Relaxed structures from a DFT study of a single Co adatom on monolayer WS2

They can include metastable forms and reference structures, such as a clean host or a free molecule. Learned potentials proposed many of the starting structures, and made any amorphous part.

A clean slab (32 S and 16 W atoms), relaxed in r2SCAN+rVV10:
48
Lattice="12.6804 0 0 6.3402 10.9816 0 0 0 18.6" pbc="T T F"
S 1.585 0.915 2
S 4.755 0.915 2
S 7.925 0.915 2
S 11.095 0.915 2
S 3.17 3.66 2
S 6.34 3.66 2
S 9.51 3.66 2
S 12.68 3.66 2
S 4.755 6.406 2
S 7.925 6.406 2
S 11.095 6.406 2
S 14.265 6.406 2
S 6.34 9.151 2
S 9.51 9.151 2
S 12.68 9.151 2
S 15.851 9.151 2
W 0 0 3.562
W 3.17 0 3.562
W 6.34 0 3.562
W 9.51 0 3.562
W 1.585 2.745 3.562
W 4.755 2.745 3.562
W 7.925 2.745 3.562
W 11.095 2.745 3.562
W 3.17 5.491 3.562
W 6.34 5.491 3.562
W 9.51 5.491 3.562
W 12.68 5.491 3.562
W 4.755 8.236 3.562
W 7.925 8.236 3.562
W 11.095 8.236 3.562
W 14.265 8.236 3.562
S 1.585 0.915 5.125
S 4.755 0.915 5.125
S 7.925 0.915 5.125
S 11.095 0.915 5.125
S 3.17 3.66 5.125
S 6.34 3.66 5.125
S 9.51 3.66 5.125
S 12.68 3.66 5.125
S 4.755 6.406 5.125
S 7.925 6.406 5.125
S 11.095 6.406 5.125
S 14.265 6.406 5.125
S 6.34 9.151 5.125
S 9.51 9.151 5.125
S 12.68 9.151 5.125
S 15.851 9.151 5.125

A clean slab (32 S and 16 W atoms), relaxed in rev-vdW-DF2:
48
Lattice="12.6932 0 0 6.3466 10.9926 0 0 0 18.6188" pbc="T T F"
S 1.587 0.916 1.991
S 4.76 0.916 1.991
S 7.933 0.916 1.991
S 11.107 0.916 1.991
S 3.173 3.664 1.991
S 6.347 3.664 1.991
S 9.52 3.664 1.991
S 12.693 3.664 1.991
S 4.76 6.412 1.991
S 7.933 6.412 1.991
S 11.107 6.412 1.991
S 14.28 6.412 1.991
S 6.347 9.161 1.991
S 9.52 9.161 1.991
S 12.693 9.161 1.991
S 15.867 9.161 1.991
W 0 0 3.566
W 3.173 0 3.566
W 6.347 0 3.566
W 9.52 0 3.566
W 1.587 2.748 3.566
W 4.76 2.748 3.566
W 7.933 2.748 3.566
W 11.107 2.748 3.566
W 3.173 5.496 3.566
W 6.347 5.496 3.566
W 9.52 5.496 3.566
W 12.693 5.496 3.566
W 4.76 8.245 3.566
W 7.933 8.245 3.566
W 11.107 8.245 3.566
W 14.28 8.245 3.566
S 1.587 0.916 5.141
S 4.76 0.916 5.141
S 7.933 0.916 5.141
S 11.107 0.916 5.141
S 3.173 3.664 5.141
S 6.347 3.664 5.141
S 9.52 3.664 5.141
S 12.693 3.664 5.141
S 4.76 6.412 5.141
S 7.933 6.412 5.141
S 11.107 6.412 5.141
S 14.28 6.412 5.141
S 6.347 9.161 5.141
S 9.52 9.161 5.141
S 12.693 9.161 5.141
S 15.867 9.161 5.141

A clean slab (32 S and 16 W atoms), relaxed in PBEsol:
48
Lattice="12.5852 0 0 6.2926 10.8991 0 0 0 18.4603" pbc="T T F"
S 1.573 0.908 1.969
S 4.719 0.908 1.969
S 7.866 0.908 1.969
S 11.012 0.908 1.969
S 3.146 3.633 1.969
S 6.293 3.633 1.969
S 9.439 3.633 1.969
S 12.585 3.633 1.969
S 4.72 6.358 1.969
S 7.866 6.358 1.969
S 11.012 6.358 1.969
S 14.158 6.358 1.969
S 6.293 9.083 1.969
S 9.439 9.083 1.969
S 12.585 9.083 1.969
S 15.732 9.083 1.969
W 0 0 3.536
W 3.146 0 3.536
W 6.293 0 3.536
W 9.439 0 3.536
W 1.573 2.725 3.536
W 4.72 2.725 3.536
W 7.866 2.725 3.536
W 11.012 2.725 3.536
W 3.146 5.449 3.536
W 6.293 5.449 3.536
W 9.439 5.449 3.536
W 12.585 5.449 3.536
W 4.719 8.174 3.536
W 7.866 8.174 3.536
W 11.012 8.174 3.536
W 14.158 8.174 3.536
S 1.573 0.908 5.102
S 4.719 0.908 5.102
S 7.866 0.908 5.102
S 11.012 0.908 5.102
S 3.146 3.633 5.102
S 6.293 3.633 5.102
S 9.439 3.633 5.102
S 12.585 3.633 5.102
S 4.72 6.358 5.102
S 7.866 6.358 5.102
S 11.012 6.358 5.102
S 14.158 6.358 5.102
S 6.293 9.083 5.102
S 9.439 9.083 5.102
S 12.585 9.083 5.102
S 15.732 9.083 5.102
